Relaxed surfaces of Hf4AuH3 (P-4m2)

Miller indices refer to the conventional cell with roughly a = 3.3 Å, c = 20.9 Å. A slab's termination, or an adsorbate's site, needn't be the most stable one. Unless it was free, the lattice is the bulk crystal's, which may come from another functional.

A (001) slab (2 Au, 6 H and 8 Hf atoms), relaxed in RPBE:
16
Lattice="3.3447 0 0 0 3.3447 0 0 0 34.2641" pbc="T T F"
Au 1.672 0 7.406
Hf 0 1.672 9.074
Hf 1.672 0 11.165
H 0 0 12.428
Hf 0 1.672 13.572
H 0 0 14.742
Hf 1.672 0 15.887
H 0 0 17.132
H 1.672 1.672 17.132
Hf 0 1.672 18.377
H 0 0 19.522
Hf 1.672 0 20.692
H 0 0 21.836
Hf 0 1.672 23.099
Hf 1.672 0 25.19
Au 0 1.672 26.858

A (001) slab with H added as an adsorbate (8 Au, 25 H and 32 Hf atoms), relaxed in RPBE with the first 36 atoms held:
65
Lattice="6.6894 0 0 0 6.6894 0 0 0 34.2641" pbc="T T F"
Au 1.672 0 6.156
Au 5.017 0 6.156
Au 1.672 3.345 6.156
Au 5.017 3.345 6.156
Hf 0 1.672 7.824
Hf 3.345 1.672 7.824
Hf 0 5.017 7.824
Hf 3.345 5.017 7.824
Hf 1.672 0 9.915
Hf 5.017 0 9.915
Hf 1.672 3.345 9.915
Hf 5.017 3.345 9.915
H 0 0 11.178
H 3.345 0 11.178
H 0 3.345 11.178
H 3.345 3.345 11.178
Hf 0 1.672 12.322
Hf 3.345 1.672 12.322
Hf 0 5.017 12.322
Hf 3.345 5.017 12.322
H 0 0 13.492
H 3.345 0 13.492
H 0 3.345 13.492
H 3.345 3.345 13.492
Hf 1.672 0 14.637
Hf 5.017 0 14.637
Hf 1.672 3.345 14.637
Hf 5.017 3.345 14.637
H 0 0 15.882
H 3.345 0 15.882
H 1.672 1.672 15.882
H 5.017 1.672 15.882
H 0 3.345 15.882
H 3.345 3.345 15.882
H 1.672 5.017 15.882
H 5.017 5.017 15.882
Hf 3.345 1.672 17.13
Hf 6.689 1.672 17.13
Hf 0 5.017 17.128
Hf 3.345 5.017 17.128
H 3.352 3.346 18.271
H 6.682 3.346 18.271
H 3.352 6.688 18.271
H 6.682 6.688 18.271
Hf 1.672 3.35 19.428
Hf 1.672 6.685 19.428
Hf 5.017 3.347 19.455
Hf 5.017 6.687 19.455
H 0.008 3.347 20.585
H 3.337 3.347 20.585
H 0.008 6.687 20.585
H 3.337 6.687 20.585
Hf 0.053 1.672 21.84
Hf 3.291 1.672 21.84
Hf 0.038 5.017 21.855
Hf 3.307 5.017 21.855
Hf 5.017 0.027 23.872
Hf 5.017 3.318 23.872
Hf 1.672 3.358 24.006
Hf 1.672 6.676 24.006
Au 3.386 1.672 25.611
Au 6.648 1.672 25.611
Au 3.574 5.017 25.644
Au 6.46 5.017 25.644
H 1.672 5.017 25.724

A (001) slab with H added as an adsorbate (8 Au, 25 H and 32 Hf atoms), relaxed in RPBE with the first 36 atoms held:
65
Lattice="6.6894 0 0 0 6.6894 0 0 0 34.2641" pbc="T T F"
Au 1.672 0 6.156
Au 5.017 0 6.156
Au 1.672 3.345 6.156
Au 5.017 3.345 6.156
Hf 0 1.672 7.824
Hf 3.345 1.672 7.824
Hf 0 5.017 7.824
Hf 3.345 5.017 7.824
Hf 1.672 0 9.915
Hf 5.017 0 9.915
Hf 1.672 3.345 9.915
Hf 5.017 3.345 9.915
H 0 0 11.178
H 3.345 0 11.178
H 0 3.345 11.178
H 3.345 3.345 11.178
Hf 0 1.672 12.322
Hf 3.345 1.672 12.322
Hf 0 5.017 12.322
Hf 3.345 5.017 12.322
H 0 0 13.492
H 3.345 0 13.492
H 0 3.345 13.492
H 3.345 3.345 13.492
Hf 1.672 0 14.637
Hf 5.017 0 14.637
Hf 1.672 3.345 14.637
Hf 5.017 3.345 14.637
H 0 0 15.882
H 3.345 0 15.882
H 1.672 1.672 15.882
H 5.017 1.672 15.882
H 0 3.345 15.882
H 3.345 3.345 15.882
H 1.672 5.017 15.882
H 5.017 5.017 15.882
Hf -0.001 1.672 17.128
Hf 3.345 1.672 17.128
Hf -0.001 5.017 17.128
Hf 3.345 5.017 17.128
H 0 0 18.27
H 3.345 0 18.27
H 3.347 3.345 18.27
H 6.687 3.345 18.27
Hf 1.672 0 19.443
Hf 5.017 0 19.438
Hf 1.672 3.345 19.436
Hf 5.017 3.345 19.448
H 0.003 0 20.586
H 3.341 0 20.586
H 0 3.345 20.584
H 3.344 3.345 20.584
Hf 0.002 1.669 21.847
Hf 3.343 1.669 21.847
Hf 0.002 5.02 21.847
Hf 3.343 5.02 21.847
Hf 5.017 0 23.92
Hf 1.672 3.345 23.917
Hf 5.017 3.345 23.945
Hf 1.672 0 24.023
Au 3.389 1.718 25.605
Au 6.645 1.718 25.605
Au 3.389 4.972 25.605
Au 6.645 4.972 25.605
H 1.672 0 26.069

A (001) slab with S added as an adsorbate (8 Au, 24 H, 32 Hf and 1 S atoms), relaxed in RPBE with the first 36 atoms held:
65
Lattice="6.6894 0 0 0 6.6894 0 0 0 34.2641" pbc="T T F"
Au 1.672 0 6.156
Au 5.017 0 6.156
Au 1.672 3.345 6.156
Au 5.017 3.345 6.156
Hf 0 1.672 7.824
Hf 3.345 1.672 7.824
Hf 0 5.017 7.824
Hf 3.345 5.017 7.824
Hf 1.672 0 9.915
Hf 5.017 0 9.915
Hf 1.672 3.345 9.915
Hf 5.017 3.345 9.915
H 0 0 11.178
H 3.345 0 11.178
H 0 3.345 11.178
H 3.345 3.345 11.178
Hf 0 1.672 12.322
Hf 3.345 1.672 12.322
Hf 0 5.017 12.322
Hf 3.345 5.017 12.322
H 0 0 13.492
H 3.345 0 13.492
H 0 3.345 13.492
H 3.345 3.345 13.492
Hf 1.672 0 14.637
Hf 5.017 0 14.637
Hf 1.672 3.345 14.637
Hf 5.017 3.345 14.637
H 0 0 15.882
H 3.345 0 15.882
H 1.672 1.672 15.882
H 5.017 1.672 15.882
H 0 3.345 15.882
H 3.345 3.345 15.882
H 1.672 5.017 15.882
H 5.017 5.017 15.882
Hf 0.001 1.673 17.127
Hf 3.344 1.673 17.127
Hf 0.001 5.016 17.127
Hf 3.344 5.016 17.127
H 3.347 0 18.269
H 6.687 0 18.269
H 3.35 3.345 18.27
H 6.684 3.345 18.27
Hf 1.672 0 19.438
Hf 5.017 0 19.442
Hf 1.672 3.345 19.435
Hf 5.017 3.345 19.459
H 0.004 0 20.58
H 3.341 0 20.58
H 0.003 3.345 20.583
H 3.341 3.345 20.583
Hf 0.031 1.662 21.845
Hf 3.314 1.662 21.845
Hf 0.031 5.027 21.845
Hf 3.314 5.027 21.845
Hf 5.017 0 23.874
Hf 1.672 3.345 23.911
Hf 5.017 3.345 23.895
Hf 1.672 0 24.041
Au 3.434 1.744 25.595
Au 6.6 1.744 25.595
Au 3.434 4.945 25.595
Au 6.6 4.945 25.595
S 1.672 0 26.698
